Relaxed structures: Ge0.9375Sn0.0625/Si on Si0.78125Ge0.21875(110)

Each layer is strained to the substrate's lattice, and an alloy is one quasirandom cell.

Bulk Ge0.9375Sn0.0625, strained in its (110) plane (30 Ge and 2 Sn atoms), relaxed in r2SCAN+rVV10:
32
Lattice="7.7499 0 0 0 10.96 0 0 0 8.2598" pbc="T T T"
Ge 0.005 0.027 1.034
Ge 3.87 0.051 1.049
Ge 1.954 4.049 1.048
Ge 5.792 4.061 1.048
Ge 3.853 5.483 1.031
Ge 1.953 9.586 1.044
Ge 0.015 5.404 1.124
Ge 5.798 9.595 1.054
Ge 5.811 8.168 3.002
Ge 0.015 1.368 3.086
Ge 3.862 1.359 3.088
Ge 5.795 2.742 3.097
Ge 1.956 2.763 3.086
Ge 0.021 6.805 3.075
Ge 3.858 6.798 3.079
Ge 1.944 8.249 3.095
Ge 1.953 4.068 5.145
Ge 5.795 4.062 5.144
Ge 7.747 5.437 5.063
Ge 1.957 9.598 5.145
Ge 0.082 0.101 5.163
Ge 3.802 0.126 5.155
Ge 3.876 5.51 5.162
Sn 5.803 9.561 5.152
Ge 0.015 1.366 7.24
Ge 3.862 1.374 7.243
Ge 1.936 2.789 7.238
Ge 5.816 2.768 7.226
Sn 0.017 6.786 7.24
Ge 3.848 6.808 7.244
Ge 2.015 8.331 7.222
Ge 5.724 8.247 7.334

Bulk Si, strained in its (110) plane (Si), relaxed in r2SCAN+rVV10:
{"group": "Imma", "cell": {"a": 3.825, "b": 3.875, "c": 5.48}, "sites": [["Si", "4e", 0, 0.25, 0.1242]]}

A superlattice of the two layers (60 Ge, 64 Si and 4 Sn atoms), relaxed in r2SCAN:
128
Lattice="7.7499 0 0 0 10.96 0 0 0 31.8194" pbc="T T T"
Ge 0.003 0.03 1.034
Ge 3.874 0.016 1.009
Ge 1.937 4.074 0.975
Ge 5.816 4.081 1.017
Ge 0.011 5.505 0.968
Ge 3.866 5.501 1.003
Ge 1.935 9.547 1.024
Ge 5.817 9.551 0.978
Ge 3.859 1.37 3.032
Ge 1.949 2.797 3.038
Ge 0.024 6.798 3.015
Ge 5.812 8.165 2.963
Ge 0.019 1.377 3.077
Ge 5.804 2.761 3.07
Ge 3.856 6.793 3.067
Ge 1.943 8.253 3.094
Ge 7.747 5.433 5.014
Ge 3.804 0.153 5.12
Ge 1.957 4.068 5.122
Ge 5.793 4.061 5.13
Ge 1.963 9.614 5.133
Sn 5.799 9.57 5.112
Ge 0.081 0.112 5.152
Ge 3.877 5.514 5.152
Ge 0.015 1.371 7.233
Ge 3.863 1.382 7.224
Ge 1.935 2.797 7.223
Ge 5.817 2.776 7.217
Sn 0.017 6.791 7.197
Ge 3.849 6.818 7.232
Ge 2.015 8.342 7.205
Ge 5.725 8.26 7.307
Ge 0.006 0.035 9.287
Ge 3.87 0.058 9.292
Ge 1.954 4.056 9.298
Ge 5.795 4.075 9.295
Ge 3.853 5.494 9.281
Ge 1.952 9.592 9.291
Ge 5.798 9.6 9.299
Ge 0.018 5.422 9.36
Ge 0.013 1.374 11.34
Ge 3.864 1.362 11.339
Ge 1.956 2.771 11.343
Ge 5.795 2.754 11.345
Ge 0.02 6.814 11.324
Ge 3.859 6.806 11.333
Ge 5.81 8.182 11.26
Ge 1.945 8.258 11.345
Ge 7.746 5.451 13.323
Ge 0.08 0.11 13.42
Ge 3.806 0.136 13.416
Ge 1.952 4.074 13.406
Ge 5.795 4.067 13.397
Ge 3.876 5.52 13.418
Ge 1.959 9.603 13.397
Sn 5.803 9.555 13.432
Ge 0.018 1.366 15.504
Ge 3.857 1.374 15.515
Ge 1.934 2.822 15.521
Ge 5.815 2.785 15.488
Sn 0.022 6.776 15.525
Ge 3.844 6.795 15.517
Ge 2.017 8.348 15.485
Ge 5.722 8.252 15.634
Si 3.871 0.023 17.51
Si 1.952 4.094 17.546
Si 5.793 4.098 17.504
Si 3.862 5.455 17.505
Si 1.953 9.633 17.494
Si 5.794 9.637 17.545
Si 0.001 10.951 17.477
Si 0.004 5.373 17.627
Si 3.876 1.366 19.433
Si 7.745 1.367 19.394
Si 1.944 2.703 19.428
Si 5.802 2.716 19.407
Si 3.876 6.86 19.395
Si 7.746 6.859 19.434
Si 1.937 8.212 19.384
Si 5.81 8.218 19.419
Si 1.934 4.113 21.317
Si 5.814 4.114 21.31
Si -0.001 5.478 21.337
Si 3.873 5.472 21.307
Si 1.933 9.582 21.308
Si 5.814 9.582 21.333
Si 3.875 10.932 21.327
Si 7.747 10.945 21.309
Si 0 1.368 23.221
Si 3.874 1.367 23.227
Si 1.937 2.73 23.226
Si 5.811 2.73 23.222
Si 0 6.846 23.247
Si 3.873 6.846 23.226
Si 1.936 8.207 23.226
Si 5.813 8.204 23.238
Si 1.938 4.105 25.14
Si 5.811 4.105 25.139
Si 0.001 5.463 25.148
Si 3.874 5.466 25.138
Si 1.938 9.589 25.138
Si 5.811 9.589 25.14
Si 0 10.95 25.138
Si 3.875 10.95 25.141
Si 5.813 8.205 27.044
Si 0 1.369 27.053
Si 3.875 1.369 27.053
Si 1.938 2.727 27.05
Si 5.812 2.727 27.054
Si 0.001 6.846 27.051
Si 3.874 6.846 27.051
Si 1.938 8.208 27.053
Si 5.813 9.593 28.943
Si 1.939 4.108 28.959
Si 5.812 4.109 28.966
Si 0.001 5.461 28.955
Si 3.875 5.464 28.965
Si 1.938 9.594 28.963
Si 3.877 10.944 28.959
Si 7.749 10.945 28.963
Si 1.939 2.701 30.846
Si -0.001 6.867 30.834
Si 5.814 8.203 30.83
Si 3.879 1.373 30.858
Si 7.748 1.373 30.866
Si 5.813 2.716 30.867
Si 3.877 6.867 30.857
Si 1.937 8.2 30.86
